Relaxed structures from a DFT study of Ir on Ge's site in Ge (Fd-3m); at the measured lattice

They can include metastable forms, forms that only their symmetry keeps from distorting, and reference structures, such as a clean host or a free molecule. Many lattices were held, and may come from another functional. Learned potentials proposed many of the starting structures, and made any amorphous part.

A supercell with the defect (215 Ge and 1 Ir atoms, charge +1), relaxed in r2SCAN:
216
Lattice="-16.9712 0.0001 0 -0.0001 16.9732 0 0 0 -16.9735" pbc="T T T"
Ge -16.266 0.708 -16.266
Ge -10.611 0.704 -16.267
Ge -4.95 0.709 -16.266
Ge -13.437 3.533 -16.267
Ge -7.772 3.542 -16.267
Ge -2.122 3.535 -16.266
Ge -16.262 6.357 -16.262
Ge -10.605 6.365 -16.266
Ge -4.938 6.377 -16.262
Ge -13.426 9.192 -16.264
Ge -7.779 9.193 -16.266
Ge -2.062 9.253 -16.328
Ge -16.301 11.987 -16.288
Ge -10.606 12.021 -16.266
Ge -4.959 12.025 -16.262
Ge -13.442 14.845 -16.258
Ge -7.782 14.85 -16.267
Ge -2.124 14.861 -16.264
Ge -12.02 2.122 -14.852
Ge -6.363 2.125 -14.852
Ge -0.707 2.123 -14.853
Ge -9.189 4.951 -14.852
Ge -3.533 4.953 -14.855
Ge -6.362 7.782 -14.855
Ge -0.691 7.792 -14.865
Ge -14.853 10.591 -14.853
Ge -9.191 10.609 -14.853
Ge -3.523 10.624 -14.865
Ge -12.02 13.435 -14.854
Ge -0.726 13.434 -14.854
Ge -14.852 16.268 -14.854
Ge -9.193 16.268 -14.852
Ge -14.845 4.945 -14.846
Ge -12.015 7.775 -14.847
Ge -6.37 13.442 -14.846
Ge -3.54 16.272 -14.847
Ge -13.435 0.707 -13.436
Ge -7.779 0.708 -13.438
Ge -2.122 0.709 -13.436
Ge -16.267 3.535 -13.437
Ge -10.606 3.536 -13.438
Ge -4.95 3.538 -13.437
Ge -13.436 6.364 -13.436
Ge -7.777 6.364 -13.437
Ge -2.125 6.377 -13.449
Ge -16.262 9.191 -13.429
Ge -10.605 9.194 -13.437
Ge -4.939 9.189 -13.449
Ge -13.441 12.032 -13.439
Ge -7.78 12.02 -13.436
Ge -2.126 12.024 -13.429
Ge -16.255 14.846 -13.439
Ge -10.608 14.852 -13.436
Ge -4.951 14.852 -13.436
Ge -14.851 2.123 -12.023
Ge -9.192 2.123 -12.023
Ge -3.535 2.125 -12.024
Ge -12.019 4.951 -12.023
Ge -6.363 4.951 -12.024
Ge -0.705 4.961 -12.034
Ge -14.845 7.774 -12.018
Ge -9.189 7.78 -12.024
Ge -3.533 7.782 -12.025
Ge -12.025 10.601 -12.028
Ge -6.353 10.611 -12.034
Ge -0.706 10.609 -12.021
Ge -14.851 13.436 -12.019
Ge -9.192 13.436 -12.023
Ge -3.542 13.442 -12.018
Ge -12.021 16.266 -12.022
Ge -6.364 16.268 -12.023
Ge -0.714 16.262 -12.029
Ge -16.262 0.704 -10.609
Ge -10.607 0.708 -10.608
Ge -4.95 0.709 -10.608
Ge -13.435 3.535 -10.608
Ge -7.779 3.536 -10.608
Ge -2.121 3.542 -10.614
Ge -16.267 6.364 -10.607
Ge -10.606 6.365 -10.608
Ge -4.951 6.364 -10.61
Ge -13.437 9.194 -10.606
Ge -7.773 9.195 -10.614
Ge -2.122 9.193 -10.608
Ge -16.267 12.02 -10.605
Ge -10.611 12.025 -10.609
Ge -4.951 12.02 -10.607
Ge -2.121 14.85 -10.606
Ge -13.435 14.853 -10.605
Ge -7.78 14.852 -10.608
Ge -12.021 2.122 -9.194
Ge -6.364 2.122 -9.195
Ge -0.713 2.125 -9.197
Ge -14.851 4.951 -9.195
Ge -9.192 4.951 -9.195
Ge -3.536 4.951 -9.197
Ge -12.019 7.779 -9.194
Ge -6.364 7.78 -9.197
Ge -0.707 7.781 -9.196
Ge -14.849 10.609 -9.193
Ge -9.189 10.603 -9.197
Ge -3.534 10.609 -9.195
Ge -12.021 13.437 -9.193
Ge -6.364 13.436 -9.195
Ge -0.706 13.438 -9.193
Ge -14.85 16.266 -9.193
Ge -9.193 16.266 -9.194
Ge -3.536 16.268 -9.194
Ge -13.435 0.707 -7.779
Ge -7.779 0.708 -7.779
Ge -2.12 0.703 -7.775
Ge -16.262 3.537 -7.776
Ge -10.607 3.535 -7.78
Ge -4.95 3.536 -7.781
Ge -13.435 6.364 -7.779
Ge -7.779 6.365 -7.781
Ge -2.122 6.364 -7.782
Ge -16.266 9.193 -7.781
Ge -10.611 9.195 -7.776
Ge -4.951 9.194 -7.782
Ge -13.437 12.021 -7.778
Ge -7.778 12.025 -7.776
Ge -2.122 12.021 -7.78
Ge -16.266 14.85 -7.778
Ge -10.608 14.852 -7.779
Ge -4.951 14.852 -7.779
Ge -14.85 2.121 -6.365
Ge -9.193 2.122 -6.365
Ge -3.536 2.122 -6.367
Ge -12.021 4.95 -6.365
Ge -6.365 4.95 -6.367
Ge -0.714 4.956 -6.362
Ge -14.852 7.782 -6.367
Ge -9.193 7.779 -6.367
Ge -3.541 7.775 -6.372
Ge -12.026 10.61 -6.36
Ge -6.359 10.601 -6.362
Ge -0.705 10.61 -6.368
Ge -14.846 13.441 -6.367
Ge -9.194 13.437 -6.365
Ge -3.534 13.435 -6.367
Ge -12.02 16.267 -6.366
Ge -6.365 16.266 -6.365
Ge -0.705 16.261 -6.36
Ge -10.607 0.707 -4.95
Ge -4.951 0.707 -4.951
Ge -13.435 3.533 -4.951
Ge -7.779 3.535 -4.95
Ge -10.608 6.364 -4.951
Ge -4.951 6.364 -4.951
Ge -2.124 9.192 -4.961
Ge -16.263 12.023 -4.954
Ge -13.436 14.851 -4.95
Ge -7.782 14.853 -4.952
Ge -16.266 0.705 -4.949
Ge -2.121 3.533 -4.949
Ge -16.255 6.367 -4.945
Ge -13.442 9.186 -4.944
Ge -7.782 9.194 -4.949
Ge -10.609 12.021 -4.949
Ge -4.948 12.032 -4.945
Ge -2.129 14.844 -4.944
Ge -12.021 2.121 -3.535
Ge -6.364 2.123 -3.535
Ge -0.706 2.121 -3.537
Ge -14.851 4.947 -3.535
Ge -3.542 4.945 -3.541
Ge -9.192 4.951 -3.535
Ge -12.02 7.781 -3.534
Ge -6.37 7.774 -3.541
Ge -0.727 7.78 -3.534
Ge -14.859 10.616 -3.527
Ge -9.194 10.609 -3.537
Ge -3.533 10.591 -3.534
Ge -12.02 13.44 -3.539
Ge -6.369 13.436 -3.535
Ge -0.699 13.427 -3.527
Ge -14.846 16.268 -3.54
Ge -9.194 16.266 -3.535
Ge -3.533 16.267 -3.534
Ge -13.437 0.705 -2.12
Ge -7.778 0.703 -2.124
Ge -2.122 0.708 -2.12
Ge -16.267 3.532 -2.12
Ge -10.611 3.537 -2.124
Ge -4.951 3.535 -2.119
Ge -13.442 6.367 -2.13
Ge -7.78 6.364 -2.119
Ge -2.126 6.355 -2.123
Ge -16.304 9.217 -2.085
Ge -10.606 9.193 -2.12
Ge -4.959 9.191 -2.125
Ge -13.433 12.023 -2.121
Ge -7.782 12.02 -2.119
Ge -2.099 11.985 -2.084
Ge -10.609 14.85 -2.12
Ge -4.948 14.846 -2.131
Ge -16.263 14.854 -2.123
Ge -14.849 2.121 -0.708
Ge -9.189 2.125 -0.702
Ge -3.534 2.123 -0.708
Ge -0.706 4.949 -0.708
Ge -12.025 4.957 -0.7
Ge -6.353 4.962 -0.71
Ge -14.854 7.782 -0.689
Ge -9.192 7.781 -0.708
Ge -3.524 7.792 -0.724
Ge -12.019 10.61 -0.709
Ge -6.366 10.609 -0.709
Ir -0.688 10.628 -0.724
Ge -14.86 13.428 -0.715
Ge -9.194 13.438 -0.708
Ge -3.534 13.433 -0.689
Ge -12.026 16.261 -0.709
Ge -6.358 16.262 -0.7
Ge -0.705 16.268 -0.71

A supercell with the defect (215 Ge and 1 Ir atoms, charge -1), relaxed in r2SCAN:
216
Lattice="-16.9712 0.0001 0 -0.0001 16.9732 0 0 0 -16.9735" pbc="T T T"
Ge -16.329 11.957 -16.463
Ge -16.266 0.703 -16.273
Ge -10.609 0.705 -16.269
Ge -4.947 0.702 -16.267
Ge -13.445 3.545 -16.266
Ge -7.795 3.519 -16.264
Ge -2.124 3.541 -16.263
Ge -4.985 6.329 -16.255
Ge -16.279 6.39 -16.261
Ge -10.611 6.367 -16.267
Ge -13.444 9.194 -16.267
Ge -7.773 9.191 -16.263
Ge -10.61 12.02 -16.273
Ge -4.924 12.008 -16.263
Ge -7.769 14.842 -16.267
Ge -2.12 14.841 -16.268
Ge -13.425 14.862 -16.279
Ge -2.185 9.127 -16.192
Ge -12.027 2.121 -14.858
Ge -6.37 2.11 -14.852
Ge -0.706 2.122 -14.857
Ge -9.203 4.944 -14.851
Ge -14.861 4.965 -14.859
Ge -12.024 7.783 -14.856
Ge -14.906 10.614 -14.918
Ge -9.191 10.61 -14.857
Ge -12.029 13.436 -14.864
Ge -6.349 13.426 -14.86
Ge -0.7 13.381 -14.918
Ge -14.85 16.258 -14.864
Ge -9.193 16.259 -14.859
Ge -3.531 16.261 -14.857
Ge -3.547 4.94 -14.84
Ge -0.747 7.738 -14.809
Ge -6.373 7.768 -14.84
Ge -3.573 10.571 -14.812
Ge -16.279 9.189 -13.46
Ge -13.469 12.014 -13.474
Ge -2.125 12.008 -13.46
Ge -16.272 14.818 -13.474
Ge -13.443 0.703 -13.443
Ge -7.783 0.695 -13.436
Ge -2.121 0.702 -13.441
Ge -16.27 3.541 -13.439
Ge -10.619 3.531 -13.436
Ge -4.957 3.521 -13.431
Ge -2.134 6.324 -13.397
Ge -13.443 6.369 -13.441
Ge -7.793 6.358 -13.431
Ge -10.611 9.194 -13.44
Ge -4.987 9.182 -13.4
Ge -7.772 12.016 -13.439
Ge -10.611 14.844 -13.444
Ge -4.945 14.843 -13.442
Ge -14.853 2.123 -12.032
Ge -9.195 2.119 -12.025
Ge -3.536 2.111 -12.017
Ge -6.367 4.947 -12.02
Ge -0.714 4.925 -11.997
Ge -12.032 4.952 -12.024
Ge -14.861 7.786 -12.036
Ge -9.203 7.779 -12.017
Ge -3.547 7.768 -12.012
Ge -12.039 10.609 -12.044
Ge -6.388 10.6 -12
Ge -0.711 10.604 -12.038
Ge -14.855 13.432 -12.04
Ge -9.19 13.433 -12.033
Ge -3.528 13.426 -12.037
Ge -0.706 16.248 -12.044
Ge -12.021 16.265 -12.033
Ge -6.363 16.255 -12.025
Ge -16.267 0.701 -10.622
Ge -10.61 0.704 -10.61
Ge -4.952 0.695 -10.605
Ge -13.445 3.535 -10.608
Ge -7.782 3.532 -10.604
Ge -2.125 3.518 -10.591
Ge -16.27 6.366 -10.613
Ge -10.618 6.363 -10.604
Ge -4.957 6.359 -10.593
Ge -13.444 9.194 -10.617
Ge -7.796 9.191 -10.591
Ge -2.125 9.191 -10.613
Ge -16.27 12.017 -10.619
Ge -10.613 12.02 -10.622
Ge -4.949 12.016 -10.614
Ge -13.438 14.849 -10.623
Ge -7.779 14.842 -10.609
Ge -2.121 14.843 -10.617
Ge -12.022 2.125 -9.197
Ge -6.362 2.12 -9.192
Ge -0.707 2.114 -9.186
Ge -3.536 4.944 -9.184
Ge -14.853 4.959 -9.195
Ge -9.194 4.953 -9.192
Ge -12.027 7.786 -9.193
Ge -6.371 7.779 -9.183
Ge -0.706 7.784 -9.194
Ge -14.85 10.612 -9.199
Ge -9.201 10.608 -9.186
Ge -3.531 10.61 -9.195
Ge -12.017 13.44 -9.209
Ge -6.356 13.433 -9.196
Ge -0.703 13.436 -9.2
Ge -14.847 16.27 -9.209
Ge -9.189 16.265 -9.198
Ge -3.529 16.26 -9.194
Ge -13.437 0.711 -7.783
Ge -7.777 0.705 -7.777
Ge -2.119 0.707 -7.779
Ge -16.267 3.549 -7.772
Ge -10.61 3.538 -7.776
Ge -4.952 3.532 -7.768
Ge -13.442 6.37 -7.775
Ge -7.783 6.363 -7.767
Ge -2.121 6.367 -7.775
Ge -16.266 9.201 -7.776
Ge -10.608 9.197 -7.777
Ge -4.948 9.195 -7.775
Ge -13.429 12.027 -7.791
Ge -7.765 12.02 -7.773
Ge -2.115 12.021 -7.777
Ge -4.946 14.845 -7.777
Ge -16.261 14.859 -7.791
Ge -10.603 14.85 -7.783
Ge -14.847 2.137 -6.369
Ge -9.189 2.126 -6.364
Ge -3.529 2.122 -6.358
Ge -12.021 4.96 -6.364
Ge -6.362 4.953 -6.354
Ge -14.85 7.791 -6.358
Ge -9.192 7.787 -6.358
Ge -3.531 7.784 -6.361
Ge -12.012 10.617 -6.374
Ge -0.699 10.617 -6.354
Ge -14.842 13.446 -6.382
Ge -9.178 13.44 -6.369
Ge -3.525 13.437 -6.359
Ge -12.015 16.272 -6.371
Ge -6.355 16.266 -6.365
Ge -0.701 16.276 -6.375
Ge -0.706 4.972 -6.347
Ge -6.343 10.609 -6.347
Ge -16.261 0.719 -4.957
Ge -13.423 9.205 -4.964
Ge -16.247 12.042 -4.958
Ge -10.596 12.027 -4.957
Ge -13.431 14.857 -4.956
Ge -2.112 14.866 -4.965
Ge -10.603 0.711 -4.949
Ge -4.945 0.705 -4.943
Ge -7.779 3.536 -4.941
Ge -2.121 3.546 -4.941
Ge -13.438 3.551 -4.947
Ge -16.272 6.401 -4.918
Ge -10.61 6.371 -4.942
Ge -4.945 6.37 -4.942
Ge -7.769 9.195 -4.941
Ge -2.12 9.195 -4.942
Ge -4.913 12.015 -4.918
Ge -7.763 14.849 -4.948
Ge -14.834 10.619 -3.554
Ge -0.699 13.456 -3.556
Ge -12.017 2.137 -3.539
Ge -6.355 2.125 -3.532
Ge -0.703 2.128 -3.535
Ge -14.855 4.968 -3.531
Ge -9.19 4.96 -3.531
Ge -3.528 4.966 -3.524
Ge -12.028 7.791 -3.535
Ge -6.349 7.788 -3.524
Ge -0.699 7.846 -3.481
Ge -9.187 10.612 -3.535
Ge -3.468 10.617 -3.482
Ge -12.005 13.446 -3.544
Ge -6.347 13.433 -3.531
Ge -14.842 16.283 -3.544
Ge -9.177 16.27 -3.539
Ge -3.525 16.26 -3.536
Ge -13.429 0.718 -2.125
Ge -7.765 0.7 -2.119
Ge -2.115 0.704 -2.119
Ge -16.27 3.547 -2.116
Ge -10.613 3.55 -2.119
Ge -4.949 3.542 -2.115
Ge -13.469 6.401 -2.113
Ge -7.772 6.367 -2.115
Ge -2.124 6.39 -2.106
Ge -10.611 9.201 -2.119
Ge -4.923 9.191 -2.106
Ge -16.324 9.394 -2.063
Ge -13.43 12.041 -2.14
Ge -7.767 12.017 -2.116
Ge -1.918 11.962 -2.064
Ge -4.913 14.818 -2.114
Ge -16.247 14.857 -2.14
Ge -10.596 14.859 -2.125
Ge -14.851 2.127 -0.711
Ge -9.2 2.114 -0.707
Ge -3.531 2.123 -0.708
Ge -6.386 4.929 -0.698
Ge -12.039 4.972 -0.708
Ge -0.711 4.966 -0.703
Ge -3.57 7.745 -0.667
Ge -14.906 7.847 -0.714
Ge -9.191 7.785 -0.708
Ge -12.033 10.616 -0.715
Ge -6.348 10.605 -0.704
Ge -14.838 13.45 -0.716
Ge -9.187 13.436 -0.711
Ge -3.467 13.381 -0.717
Ge -6.343 16.248 -0.708
Ge -12.013 16.274 -0.715
Ge -0.7 16.254 -0.716
Ir -0.821 10.494 -0.598
